Relaxed structures from a DFT study of Sc in place of Al at the 180° domain wall on (10-10) in wurtzite AlN

They can include metastable forms and reference structures, such as a clean host or a free molecule. Learned potentials proposed many of the starting structures, and made any amorphous part.

The defect with the wall at one place (Al107N108Sc), relaxed in r2SCAN+rVV10:
216
Lattice="9.9454 0 0 0 9.3111 0 -0.0006 1.5534 24.2525" pbc="T T T"
N 2.724 2.241 0.94
Al 4.643 2.242 0.946
N 7.696 2.242 0.938
Al 9.615 2.241 0.943
N 2.724 5.346 0.94
Al 4.643 5.346 0.946
N 7.696 5.346 0.938
Al 9.615 5.347 0.943
N 2.724 8.449 0.94
Al 4.644 8.449 0.946
N 7.696 8.449 0.939
Al 9.616 8.449 0.945
N 0.254 0.69 1.809
Al 2.141 0.69 1.801
N 5.226 0.69 1.812
Al 7.114 0.69 1.8
N 0.254 3.794 1.804
Al 2.141 3.794 1.799
N 5.226 3.794 1.811
Al 7.113 3.794 1.798
N 0.254 6.897 1.809
Al 2.141 6.898 1.801
N 5.226 6.898 1.813
Al 7.114 6.898 1.801
N 2.731 0.69 3.599
Al 4.626 0.69 3.605
N 7.704 0.691 3.598
Al 9.599 0.691 3.6
N 2.732 3.794 3.595
Al 4.626 3.794 3.603
N 7.703 3.794 3.595
Al 9.598 3.794 3.594
N 2.731 6.898 3.599
Al 4.626 6.898 3.605
N 7.704 6.897 3.598
Al 9.599 6.897 3.6
N 0.245 2.246 4.482
Al 2.144 2.244 4.488
N 5.217 2.243 4.493
Al 7.115 2.243 4.488
N 0.245 5.342 4.482
Al 2.143 5.344 4.488
N 5.217 5.345 4.493
Al 7.115 5.345 4.488
N 0.245 8.45 4.485
Al 2.143 8.45 4.49
N 5.217 8.45 4.495
Al 7.116 8.45 4.49
N 2.731 2.246 6.28
Al 4.627 2.244 6.284
N 7.701 2.245 6.281
Al 9.598 2.251 6.269
N 2.731 5.343 6.28
Al 4.627 5.345 6.284
N 7.701 5.343 6.281
Al 9.598 5.338 6.269
N 2.728 8.45 6.285
Al 4.626 8.45 6.286
N 7.704 8.45 6.282
Al 9.602 8.45 6.275
N 0.243 0.705 7.147
N 0.243 6.884 7.147
Al 2.139 0.696 7.172
N 5.217 0.692 7.178
Al 7.112 0.692 7.172
N 0.242 3.794 7.177
Al 2.141 3.794 7.178
N 5.215 3.794 7.183
Al 7.112 3.794 7.179
Al 2.139 6.893 7.172
N 5.217 6.897 7.178
Al 7.112 6.897 7.172
Al 9.599 0.703 8.931
Al 9.6 6.886 8.931
N 2.737 0.705 8.962
Al 4.626 0.699 8.969
N 7.697 0.69 8.967
N 2.726 3.794 8.973
Al 4.626 3.794 8.976
N 7.703 3.794 8.972
Al 9.601 3.794 8.97
N 2.737 6.884 8.962
Al 4.626 6.889 8.969
N 7.697 6.899 8.967
N 0.289 8.45 9.712
Al 2.161 8.45 9.827
N 0.236 2.239 9.87
Al 2.136 2.243 9.866
N 5.217 2.244 9.873
Al 7.111 2.243 9.862
N 0.236 5.35 9.87
Al 2.136 5.346 9.866
N 5.217 5.345 9.873
Al 7.111 5.346 9.862
N 5.184 8.45 9.865
Al 7.08 8.45 9.851
N 7.7 2.24 11.66
N 2.744 2.256 11.656
Al 4.623 2.253 11.671
Al 9.591 2.268 11.678
N 2.744 5.333 11.656
Al 4.623 5.336 11.671
N 7.7 5.349 11.66
Al 9.591 5.32 11.678
Sc 9.655 8.45 11.676
N 2.686 8.45 11.663
Al 4.606 8.45 11.674
N 7.59 8.45 11.66
N 0.228 3.794 12.545
Al 2.146 3.795 12.534
N 5.212 3.795 12.545
Al 7.127 3.795 12.535
Al 7.083 6.888 12.534
Al 7.083 10.012 12.534
N 0.285 0.821 12.62
N 0.286 6.767 12.62
Al 2.185 6.866 12.562
N 5.163 6.892 12.553
Al 2.185 10.034 12.562
N 5.163 10.008 12.553
Al 0.331 3.795 14.425
N 2.253 3.795 14.415
Al 5.316 3.795 14.425
N 7.236 3.795 14.413
N 2.288 6.899 14.443
Al 5.294 6.896 14.432
N 7.217 6.896 14.411
N 2.288 10.002 14.443
Al 5.295 10.005 14.432
N 7.217 10.005 14.41
Al 0.368 6.874 14.465
Al 0.369 10.027 14.465
Al 7.812 2.241 15.281
Al 2.846 2.253 15.294
N 4.731 2.251 15.3
N 9.7 2.253 15.318
Al 2.846 5.337 15.294
N 4.731 5.339 15.3
Al 7.812 5.348 15.281
N 9.7 5.336 15.318
Al 2.854 8.451 15.302
N 4.736 8.45 15.304
Al 7.811 8.45 15.269
N 9.707 8.45 15.288
Al 0.354 2.249 17.102
N 2.25 2.247 17.09
Al 5.329 2.245 17.092
N 7.223 2.243 17.081
Al 0.354 5.341 17.103
N 2.25 5.343 17.09
Al 5.329 5.345 17.092
N 7.222 5.346 17.081
Al 0.353 8.45 17.092
N 2.248 8.45 17.092
Al 5.334 8.45 17.092
N 7.229 8.45 17.075
Al 2.839 3.795 17.983
N 4.737 3.795 17.982
Al 7.809 3.795 17.976
N 9.706 3.795 17.992
Al 2.838 6.898 17.979
N 4.737 6.899 17.978
Al 7.811 6.899 17.972
N 9.709 6.899 17.98
Al 2.838 10.003 17.979
N 4.737 10.002 17.978
Al 7.811 10.003 17.972
N 9.709 10.003 17.98
Al 0.35 3.795 19.779
N 2.249 3.795 19.774
Al 5.324 3.795 19.774
N 7.221 3.795 19.769
Al 0.35 6.899 19.773
N 2.249 6.898 19.771
Al 5.323 6.899 19.771
N 7.222 6.899 19.766
Al 0.35 10.002 19.773
N 2.249 10.003 19.771
Al 5.323 10.003 19.771
N 7.222 10.002 19.766
Al 2.84 2.243 20.66
N 4.735 2.243 20.663
Al 7.812 2.243 20.656
N 9.707 2.242 20.665
Al 2.84 5.347 20.66
N 4.735 5.348 20.663
Al 7.812 5.348 20.656
N 9.707 5.348 20.665
Al 2.84 8.451 20.658
N 4.735 8.451 20.662
Al 7.812 8.451 20.655
N 9.707 8.451 20.663
N 7.212 2.243 22.448
N 7.212 5.347 22.448
N 2.24 8.451 22.45
N 7.212 8.451 22.448
Al 0.352 2.242 22.461
N 2.24 2.243 22.451
Al 5.325 2.243 22.461
Al 0.352 5.348 22.461
N 2.24 5.347 22.451
Al 5.325 5.347 22.461
Al 0.352 8.451 22.46
Al 5.325 8.451 22.46
Al 2.823 3.795 23.316
N 4.743 3.795 23.321
Al 7.795 3.795 23.314
N 9.714 3.795 23.32
Al 2.823 6.899 23.316
N 4.743 6.899 23.322
Al 7.795 6.899 23.314
N 9.714 6.9 23.32
Al 2.823 10.002 23.317
N 4.743 10.002 23.322
Al 7.795 10.002 23.315
N 9.715 10.002 23.321

The defect with the wall at one place (Al107N108Sc), relaxed in r2SCAN+rVV10:
216
Lattice="9.9454 0 0 0 9.3111 0 -0.0006 1.5534 24.2525" pbc="T T T"
N 2.725 2.241 0.939
Al 4.644 2.242 0.945
N 7.696 2.242 0.939
Al 9.616 2.241 0.943
N 2.725 5.346 0.939
Al 4.644 5.346 0.945
N 7.696 5.346 0.939
Al 9.616 5.347 0.943
N 2.725 8.449 0.94
Al 4.644 8.449 0.946
N 7.697 8.449 0.94
Al 9.616 8.449 0.945
N 0.255 0.69 1.809
Al 2.142 0.69 1.801
N 5.227 0.69 1.812
Al 7.115 0.69 1.801
N 0.255 3.794 1.804
Al 2.142 3.794 1.798
N 5.227 3.794 1.81
Al 7.114 3.794 1.799
N 0.255 6.897 1.809
Al 2.142 6.898 1.801
N 5.227 6.898 1.812
Al 7.115 6.898 1.801
N 2.733 0.691 3.598
Al 4.628 0.69 3.605
N 7.706 0.691 3.599
Al 9.601 0.691 3.6
N 2.734 3.794 3.595
Al 4.628 3.794 3.602
N 7.705 3.794 3.595
Al 9.599 3.794 3.594
N 2.733 6.898 3.599
Al 4.628 6.898 3.605
N 7.706 6.897 3.599
Al 9.601 6.897 3.601
N 0.247 2.247 4.482
Al 2.146 2.244 4.488
N 5.219 2.243 4.492
Al 7.117 2.243 4.489
N 0.247 5.341 4.482
Al 2.146 5.344 4.488
N 5.219 5.345 4.492
Al 7.117 5.345 4.489
N 0.247 8.45 4.485
Al 2.145 8.45 4.49
N 5.219 8.45 4.494
Al 7.118 8.45 4.491
N 2.734 2.246 6.279
Al 4.63 2.244 6.284
N 7.703 2.245 6.282
Al 9.6 2.251 6.269
N 2.734 5.343 6.279
Al 4.63 5.344 6.284
N 7.703 5.343 6.282
Al 9.6 5.337 6.269
N 2.731 8.45 6.285
Al 4.629 8.45 6.286
N 7.707 8.45 6.283
Al 9.605 8.45 6.275
N 0.246 0.705 7.146
N 0.246 6.883 7.146
Al 2.143 0.696 7.171
N 5.22 0.692 7.177
Al 7.116 0.692 7.174
N 0.245 3.794 7.178
Al 2.145 3.794 7.178
N 5.218 3.794 7.183
Al 7.115 3.794 7.181
Al 2.143 6.893 7.171
N 5.22 6.897 7.177
Al 7.116 6.897 7.174
Al 9.602 0.704 8.929
Al 9.602 6.885 8.929
N 2.741 0.706 8.961
Al 4.629 0.7 8.967
N 7.7 0.69 8.97
N 2.729 3.794 8.972
Al 4.629 3.794 8.975
N 7.707 3.794 8.974
Al 9.603 3.794 8.972
N 2.741 6.883 8.961
Al 4.63 6.889 8.967
N 7.7 6.899 8.97
N 0.295 8.45 9.707
Al 2.168 8.45 9.828
N 0.24 2.239 9.873
Al 2.142 2.244 9.87
N 5.222 2.244 9.872
Al 7.118 2.243 9.87
Al 2.142 5.345 9.87
N 5.222 5.344 9.872
Al 7.118 5.346 9.87
N 0.24 5.35 9.873
N 5.186 8.45 9.864
Al 7.084 8.45 9.858
N 7.698 2.241 11.668
N 2.741 2.255 11.659
Al 4.63 2.251 11.665
Al 9.601 2.268 11.678
N 2.741 5.334 11.659
Al 4.63 5.338 11.665
N 7.698 5.348 11.668
Al 9.601 5.32 11.678
N 2.678 8.45 11.665
Al 4.615 8.45 11.668
Sc 9.664 8.45 11.665
N 7.59 8.45 11.665
N 0.243 3.794 12.574
Al 2.136 3.795 12.561
N 5.22 3.795 12.569
Al 7.112 3.795 12.563
Al 2.166 6.865 12.582
N 5.184 6.892 12.571
Al 7.079 6.89 12.566
Al 2.166 10.035 12.582
N 5.184 10.008 12.571
Al 7.079 10.01 12.566
N 0.294 0.819 12.65
N 0.294 6.77 12.65
N 2.734 3.795 14.358
Al 4.624 3.795 14.368
N 7.713 3.795 14.355
Al 9.602 3.795 14.377
N 2.745 6.895 14.377
Al 4.626 6.896 14.38
N 7.707 6.895 14.355
Al 9.598 6.872 14.403
N 2.745 10.005 14.377
Al 4.626 10.005 14.38
N 7.707 10.005 14.355
Al 9.598 10.028 14.403
Al 2.15 2.247 15.238
N 5.21 2.247 15.235
Al 7.128 2.247 15.229
Al 2.15 5.343 15.238
N 5.21 5.342 15.235
Al 7.128 5.343 15.229
N 0.229 8.45 15.236
Al 2.152 8.45 15.231
N 5.215 8.45 15.233
Al 7.132 8.45 15.225
N 0.231 2.258 15.269
N 0.231 5.331 15.269
Al 0.339 2.249 17.134
N 2.259 2.245 17.116
Al 5.309 2.244 17.113
N 7.229 2.244 17.107
Al 0.339 5.341 17.134
N 2.26 5.345 17.116
Al 5.309 5.346 17.114
N 7.229 5.346 17.107
Al 0.335 8.45 17.118
N 2.253 8.45 17.108
Al 5.313 8.45 17.111
N 7.233 8.45 17.104
Al 2.842 3.795 17.976
N 4.728 3.795 17.983
Al 7.811 3.795 17.972
N 9.697 3.795 18
Al 2.84 6.9 17.97
N 4.727 6.9 17.979
Al 7.812 6.898 17.968
N 9.699 6.899 17.986
Al 2.84 10.001 17.97
N 4.727 10.001 17.978
Al 7.812 10.003 17.968
N 9.699 10.002 17.986
Al 0.352 3.795 19.786
N 2.248 3.795 19.773
Al 5.324 3.795 19.777
N 7.219 3.795 19.77
Al 0.351 6.9 19.779
N 2.248 6.899 19.769
Al 5.324 6.899 19.774
N 7.219 6.899 19.767
Al 0.351 10.001 19.779
N 2.248 10.002 19.769
Al 5.324 10.002 19.774
N 7.219 10.002 19.767
Al 2.838 2.242 20.657
N 4.733 2.242 20.662
Al 7.81 2.243 20.655
N 9.706 2.241 20.666
Al 2.838 5.348 20.657
N 4.733 5.348 20.662
Al 7.81 5.347 20.655
N 9.706 5.349 20.666
Al 2.838 8.451 20.656
N 4.734 8.451 20.661
Al 7.81 8.451 20.654
N 9.705 8.451 20.664
N 7.211 2.243 22.449
N 7.211 5.347 22.449
N 2.239 8.451 22.45
N 7.211 8.451 22.448
Al 0.352 2.242 22.463
N 2.239 2.243 22.45
Al 5.325 2.243 22.46
Al 0.352 5.348 22.463
N 2.239 5.348 22.451
Al 5.325 5.347 22.46
Al 0.352 8.451 22.461
Al 5.325 8.451 22.46
Al 2.823 3.795 23.315
N 4.742 3.795 23.32
Al 7.795 3.795 23.314
N 9.714 3.795 23.32
Al 2.823 6.899 23.315
N 4.742 6.899 23.321
Al 7.795 6.899 23.314
N 9.714 6.9 23.32
Al 2.823 10.002 23.316
N 4.742 10.002 23.321
Al 7.795 10.002 23.315
N 9.714 10.002 23.322
